Relaxed structures: amorphous Ge22Si19Te59

A learned potential made each cell by melting and quenching, and set its density. DFT then relaxed only the atoms.

A cell of the glass (Ge18Si15Te47), relaxed in r2SCAN-D3:
80
Lattice="14.002 0 0 0 14.002 0 0 0 14.002" pbc="T T T"
Ge 1.247 11.44 0.262
Te 9.554 3.712 0.484
Te 9.718 8.652 0.959
Te 13.7 4.178 1.126
Te 5.755 3.509 1.228
Te 4.852 13.182 1.244
Te 6.139 7.245 1.61
Si 11.651 10.117 1.676
Ge 5.466 10.293 1.674
Te 2.274 6.281 2.115
Te 0.859 13.411 2.213
Si 8.653 12.542 2.351
Si 5.769 1.279 2.509
Te 13.804 9.08 2.517
Si 4.611 5.414 2.584
Ge 9.478 2.531 2.862
Si 3.055 12.555 2.999
Si 7.953 0.629 3.24
Te 11.014 12.045 3.188
Te 3.35 10.074 3.323
Si 12.881 3.945 3.535
Te 11.776 1.679 3.718
Te 7.259 10.786 3.71
Te 8.784 4.509 4.431
Te 4.455 1.857 4.55
Si 2.074 5.78 4.583
Ge 11.237 5.349 4.854
Si 13.198 8.736 4.935
Te 0.871 3.599 5.045
Te 10.829 7.928 4.958
Si 3.942 13.452 4.974
Te 4.569 5.585 5.116
Ge 6.023 12.286 5.603
Te 7.987 0.127 5.731
Te 1.145 7.602 6.103
Te 13.339 10.811 6.41
Te 2.131 13.414 6.719
Te 10.773 11.226 7.186
Ge 10.134 2.703 7.309
Te 11.837 4.84 7.431
Te 5.932 10.714 7.682
Te 12.352 1.196 7.84
Te 5.484 1.337 8.146
Te 8.801 7.618 8.062
Ge 3.289 10.467 8.448
Te 5.159 6.746 8.674
Ge 3.212 0.305 8.957
Te 2.406 4.028 8.982
Ge 10.542 9.389 9.061
Ge 10.276 5.938 9.508
Te 12.903 8.376 9.655
Te 9.023 3.394 9.797
Ge 1.589 1.831 10.119
Si 13.162 1.884 10.099
Ge 4.708 4.612 10.133
Ge 3.659 8.44 10.067
Ge 6.434 2.705 10.178
Ge 7.422 8.366 10.377
Te 13.786 12.425 10.392
Te 9.806 13.705 10.523
Te 3.704 12.264 10.614
Ge 1.822 6.862 10.93
Si 12.132 0.167 11.263
Te 9.479 9.93 11.307
Te 12.641 4.026 11.435
Te 7.696 6.168 12.04
Si 1.608 12.86 12.138
Te 6.298 1.215 12.251
Ge 12.888 8.663 12.293
Te 4.998 9.296 12.295
Te 3.626 5.415 12.47
Te 2.102 1.327 12.607
Ge 8.965 0.65 12.934
Te 1.396 8.56 12.923
Si 5.616 7.014 13.095
Te 12.541 11.089 13.455
Si 11.914 3.044 13.715
Te 11.474 6.971 13.717
Te 12.156 0.53 13.792
Te 8.271 12.139 13.946

A cell of the glass (Ge17Si15Te47), relaxed in r2SCAN-D3:
79
Lattice="13.9549 0 0 0 13.9549 0 0 0 13.9549" pbc="T T T"
Te 2.606 0.007 0.03
Te 13.203 1.653 0.135
Si 4.363 1.821 0.123
Te 9.296 3.082 0.401
Te 11.039 9.236 0.413
Ge 0.156 4.942 0.676
Te 7.697 8.382 0.697
Te 0.093 11.484 0.708
Si 4.753 12.741 0.653
Si 3.602 3.936 0.841
Ge 5.433 7.236 1.027
Te 9.834 12.854 1.127
Te 0.927 7.564 1.315
Te 5.857 4.77 1.606
Te 5.969 0.71 1.789
Te 11.739 5.394 2.374
Ge 4.759 11.084 2.458
Te 1.915 4.199 2.646
Te 12.993 1.136 2.846
Te 4.196 8.559 2.857
Ge 12.715 7.952 3.118
Te 7.166 11.386 3.256
Te 2.558 11.947 3.708
Ge 11.921 3.229 3.886
Te 11.615 11.568 4.24
Te 8.705 0.518 4.479
Te 8.301 4.612 4.558
Te 0.737 7.707 5.142
Si 9.862 2.589 5.165
Te 3.685 1 5.269
Te 10.578 8.285 5.312
Ge 1.521 10.291 5.393
Te 13.662 3.99 5.683
Ge 6.347 12.064 5.805
Ge 13.46 11.547 5.998
Te 4.341 5.176 6.147
Ge 9.901 5.98 6.195
Ge 10.333 13.098 6.192
Te 5.389 9.523 6.445
Te 13.686 0.094 6.713
Si 6.732 4.688 6.72
Ge 12.694 8.093 6.896
Si 4.21 2.762 6.995
Te 8.616 11.038 6.951
Si 11.695 4.597 7.073
Si 2.216 0.224 7.175
Ge 3.063 10.19 7.281
Te 10.324 2.596 7.684
Te 6.569 2.498 7.89
Te 8.013 6.486 7.924
Te 12.721 10.324 8.188
Si 3.104 12.329 8.373
Te 2.429 2.241 8.704
Te 12.666 6.163 8.747
Ge 6.679 10.442 8.814
Te 2.517 8.247 8.896
Te 5.456 12.907 8.872
Ge 10.436 8.35 9.922
Te 8.586 0.127 10.017
Te 1.566 12.161 10.35
Si 1.79 9.695 10.798
Te 12.031 2.463 10.87
Te 6.07 6.794 11.04
Te 8.845 10.057 11.182
Te 13.558 8.576 11.442
Te 11.938 12.323 11.433
Si 10.596 0.504 11.494
Te 9.976 6.372 11.61
Te 5.594 2.266 11.922
Si 8.048 7.887 12.193
Ge 7.29 0.33 12.309
Te 2.759 5.043 12.629
Te 6.18 11.945 12.719
Ge 4.258 7.19 12.828
Te 3.253 9.604 12.839
Ge 11.675 3.775 13.275
Si 9.367 0.781 13.489
Si 11.639 11.676 13.836
Si 13.526 9.144 13.903

A cell of the glass (Ge17Si15Te46), relaxed in r2SCAN-D3:
78
Lattice="13.8872 0 0 0 13.8872 0 0 0 13.8872" pbc="T T T"
Ge 9.211 10.74 0.063
Te 5.048 7.326 0.266
Te 9.704 6.355 0.638
Ge 3.708 2.99 1.129
Si 8.535 0.266 1.28
Si 8.919 8.687 1.533
Te 6.02 0.312 1.782
Ge 4.551 11.589 1.898
Te 9.389 2.545 1.992
Ge 4.389 5.417 2.011
Si 6.692 8.096 2.074
Si 1.404 8.257 2.177
Te 12.829 7.818 2.406
Te 9.444 12.121 2.384
Te 13.6 2.236 2.762
Te 6.918 5.805 3.208
Te 1.91 10.54 3.279
Te 13.122 11.631 3.282
Te 2.507 6.42 3.528
Te 5.485 9.705 3.58
Si 11.252 2.318 3.692
Te 9.608 8.809 3.987
Te 3.078 0.261 4.298
Ge 4.478 2.574 4.47
Si 0.804 1.172 4.832
Te 11.021 4.609 4.824
Te 6.855 1.433 5.113
Si 13.176 13.284 5.227
Ge 8.588 6.72 5.26
Te 10.884 0.49 5.394
Te 4.824 11.961 6.748
Te 0.966 2.778 6.766
Ge 3.571 3.1 6.789
Te 1.473 10.775 7.156
Ge 6.292 0.137 7.272
Ge 10.157 4.102 7.276
Te 7.248 8.472 7.322
Te 11.369 10.392 7.308
Si 13.211 12.112 7.269
Te 7.408 4.356 7.413
Ge 13.583 8.66 7.635
Te 3.764 5.559 7.725
Te 11.265 6.345 7.996
Te 8.485 13.195 8.367
Ge 5.649 10.298 8.582
Te 4.977 1.844 8.844
Te 11.456 2.242 8.757
Si 7.33 6.448 8.828
Te 1.395 5.965 9.071
Te 13.221 13.303 9.476
Te 3.731 9.072 9.725
Ge 9.468 6.412 9.821
Ge 1.858 11.084 9.847
Ge 3.174 0.147 9.975
Ge 11.677 10.998 10.25
Te 7.191 11.652 10.22
Te 1.571 2.366 10.347
Te 13.723 9.184 10.328
Te 6.093 6.675 10.983
Si 11.503 3.367 11.094
Te 9.042 4.07 11.111
Ge 2.931 4.707 11.147
Te 9.846 8.574 11.204
Te 12.816 5.478 11.664
Si 4.177 0.648 12.19
Te 8.333 0.227 12.627
Te 5.147 2.968 12.681
Si 11.337 7.23 12.742
Te 12.255 1.573 12.772
Si 0.898 2.078 12.777
Ge 7.311 5.315 13.034
Si 5.954 13.358 13.224
Te 5.642 10.867 13.375
Te 12.041 10.948 13.409
Te 1.503 8.381 13.515
Te 2.199 0.174 13.824
Te 1.581 4.324 13.789
Si 12.874 8.634 13.884

A cell of the glass (Ge18Si15Te47), relaxed in r2SCAN-D3:
80
Lattice="14.002 0 0 0 14.002 0 0 0 14.002" pbc="T T T"
Te 3.938 2.078 0.109
Si 12.423 2.627 0.068
Ge 2.602 4.31 0.45
Te 4.406 6.244 0.409
Si 2.54 7.925 0.408
Te 1.903 12.01 0.542
Te 9.167 7.519 0.722
Te 5.614 10.719 1.175
Te 11.845 13.075 1.452
Ge 3.205 9.983 1.561
Si 8.924 2.266 1.726
Te 0.547 7.241 1.764
Te 7.309 4.208 1.915
Te 7.332 0.323 2.003
Si 12.482 1.445 2.114
Ge 5.566 2.247 2.11
Ge 7.689 9.395 2.363
Ge 0.205 12.564 2.426
Te 1.433 4.333 2.942
Te 0.688 1.004 3.255
Te 12.124 9.342 3.26
Te 10.696 2.556 3.518
Te 6.135 7.629 3.687
Ge 2.36 6.955 3.797
Ge 0.143 10.792 4.144
Te 2.585 9.87 4.176
Te 4.622 1.631 4.485
Te 10.42 6.33 4.93
Ge 2.734 3.361 5.131
Te 0.26 6.363 5.422
Si 10.941 8.744 5.386
Te 11.503 13.045 5.508
Te 8.833 10.103 5.62
Te 7.489 3.996 5.74
Si 7.338 8.059 5.838
Te 4.093 5.355 6.241
Si 13.19 11.388 6.286
Te 4.865 11.636 6.541
Si 8.563 6.143 6.641
Te 12.619 3.1 6.784
Te 8.129 0.102 7.023
Ge 1.146 2.694 7.109
Si 1.919 6.129 7.28
Te 12.473 9.205 7.342
Te 1.795 0.107 7.507
Te 5.629 9.001 7.564
Si 7.611 2.492 7.746
Si 5.973 13.269 8.112
Te 5.002 1.666 8.174
Si 13.853 12.568 8.222
Te 1.994 8.241 8.549
Te 11.48 13.441 8.474
Si 1.443 4.438 8.815
Ge 9.45 6.145 8.934
Ge 9.384 10.689 9.14
Ge 12.045 2.617 9.394
Te 9.191 3.51 9.504
Ge 7.282 9.308 9.67
Ge 2.812 1.478 9.906
Te 7.018 6.72 9.965
Te 13.324 5.071 10.114
Te 0.809 11.344 10.225
Si 5.811 12.741 10.416
Te 3.331 4.612 10.472
Ge 3.661 7.424 10.564
Te 10.761 9 10.755
Te 5.495 10.367 11.205
Ge 9.182 12.204 11.274
Te 7.565 0.226 11.432
Te 3.638 13.474 11.406
Ge 12.584 10.847 11.453
Te 11.612 13.269 11.578
Te 1.583 8.123 12.096
Te 0.228 1.795 12.516
Ge 0.732 4.478 12.485
Te 10.019 2.029 13.44
Si 10.237 9.297 13.405
Te 8.796 11.308 13.673
Te 12.735 9.77 13.824
Te 12.463 5.114 13.877

A cell of the glass (Ge17Si15Te46), relaxed in r2SCAN-D3:
78
Lattice="13.8872 0 0 0 13.8872 0 0 0 13.8872" pbc="T T T"
Si 8.58 5.088 0.334
Ge 1.467 1.024 0.379
Ge 12.489 8.801 0.591
Ge 3.843 0.134 0.686
Te 8.113 0.552 0.947
Te 6.369 10.224 0.921
Te 0.361 12.463 0.863
Ge 1.004 6.043 1.156
Te 1.407 8.845 1.165
Te 6.402 4.402 1.45
Te 0.044 2.78 1.805
Te 10.529 4.616 1.891
Ge 10.384 7.303 2.047
Ge 5.569 12.548 1.962
Te 10.919 0.335 2.258
Ge 2.347 3.97 2.483
Te 4.243 1.735 2.885
Ge 13.108 12.974 3.256
Te 8.857 10.481 3.518
Te 3.6 11.534 3.547
Si 0.6 8.845 3.593
Ge 7.366 12.619 3.858
Te 13.029 6.761 3.969
Te 12.613 10.47 3.965
Si 9.302 0.154 4.192
Te 8.666 6.557 4.163
Si 3.204 13.835 4.414
Te 8.212 2.409 4.702
Te 0.789 0.311 5
Te 2.372 8.395 5.354
Ge 8.199 8.839 5.398
Te 11.499 3.369 5.741
Si 0.783 6.509 5.92
Te 1.781 4.167 6.002
Te 10.648 13.091 6.125
Ge 10.707 6.339 6.185
Te 6.689 12.8 6.512
Si 4.273 13.882 6.542
Te 10.359 9.194 6.842
Si 7.363 1.4 6.858
Te 6.029 9.146 6.887
Si 11.009 1.406 7.306
Si 13.555 3.433 7.258
Te 5.095 2.203 7.564
Te 2.596 12.59 7.826
Te 13.267 7.193 7.917
Te 8.765 5.638 8.048
Te 13.265 1.197 8.424
Te 8.964 1.679 8.786
Si 9.32 7.942 8.798
Si 13.499 4.938 9.02
Te 2.393 8.886 9.048
Si 7.179 8.793 9.129
Ge 4.131 10.917 9.242
Te 1.901 4.844 10.026
Te 6.287 6.68 10.187
Te 11.5 4.377 10.345
Ge 10.729 10.867 10.575
Te 10.951 8.195 10.657
Te 7.331 10.776 10.696
Te 13.488 11.161 11.117
Te 1.247 1.085 11.65
Ge 2.303 8.788 11.703
Te 3.344 11.412 11.924
Ge 0.919 3.638 12.128
Te 11.511 0.872 12.181
Te 8.442 3.604 12.164
Ge 9.013 13.7 12.333
Te 4.897 7.744 12.369
Te 4.95 1.479 12.524
Si 5.531 10.223 12.466
Ge 12.35 3.997 12.9
Si 12.402 12.541 12.9
Te 13.216 6.638 13.048
Te 10.183 11.347 13.298
Te 2.91 4.581 13.646
Si 6.848 2.48 13.764
Te 8.792 7.505 13.759

A cell of the glass (Ge17Si15Te46), relaxed in r2SCAN-D3:
78
Lattice="13.8872 0 0 0 13.8872 0 0 0 13.8872" pbc="T T T"
Te 3.213 9.863 0.162
Ge 5.731 11.071 0.33
Te 12.959 12.334 0.327
Ge 10.771 4.981 0.435
Te 10.929 8.655 0.504
Ge 13.432 9.763 0.464
Ge 11.615 2.714 0.945
Te 5.542 1.199 1.077
Si 1.7 2.919 1.067
Te 2.903 5.151 1.115
Te 8.37 5.721 1.125
Ge 9.799 10.833 1.722
Te 12.196 6.565 1.95
Te 9.545 1.567 1.989
Si 3.238 1.439 2.163
Te 13.58 2.926 2.64
Ge 11.743 12.049 2.658
Te 0.668 9.162 2.778
Te 5.81 10.09 2.905
Te 2.152 13.225 3.106
Ge 7.588 4.001 3.237
Si 8.176 10.56 3.426
Si 3.566 4.955 3.573
Te 5.774 6.2 3.735
Ge 10.476 13.873 3.834
Si 13.065 10.65 4.127
Te 4.067 2.573 4.246
Te 8.153 12.842 4.492
Te 9.745 4.772 4.716
Te 9.085 8.559 4.663
Te 1.588 5.77 4.977
Ge 11.368 9.543 5.522
Si 2.213 13.312 5.655
Te 11.43 1.097 5.964
Te 7.213 2.14 6.25
Te 0.391 11.532 6.151
Si 9.586 2.865 6.338
Ge 6.233 6.536 6.522
Te 4.236 8.434 6.633
Te 4.45 12.562 6.593
Te 12.456 7.435 6.725
Te 1.44 1.525 6.891
Si 2.927 6.365 7.072
Te 10.893 11.248 7.411
Te 4.61 4.568 7.495
Te 10.178 7.111 8.331
Te 10.742 3.352 8.583
Ge 4.643 0.215 8.731
Te 7.156 9.832 8.718
Si 9.678 9.567 8.82
Ge 6.804 1.774 8.946
Si 2.247 0.663 9.128
Si 1.743 6.589 9.121
Te 8.756 13.765 9.337
Ge 13.849 8.456 9.368
Te 2.236 10.204 9.377
Te 0.622 4.295 9.503
Te 0.723 12.535 9.701
Si 7.466 11.864 10.222
Te 7.559 5.978 10.484
Si 1.982 2.515 10.696
Ge 9.396 4.224 10.697
Te 3.752 6.861 10.675
Te 5.051 12.449 10.891
Te 10.648 10.188 11.081
Te 4.393 3.019 11.308
Ge 2.599 8.927 11.778
Te 11.383 5.528 11.88
Si 8.414 10.784 12.058
Te 8.317 2.558 12.367
Te 0.215 8.074 12.408
Ge 4.537 0.735 12.6
Te 12.453 1.656 12.568
Si 1.064 1.952 12.827
Ge 6.787 4.761 12.881
Te 6.967 8.992 12.99
Te 2.197 13.579 13.216
Te 8.913 12.518 13.796
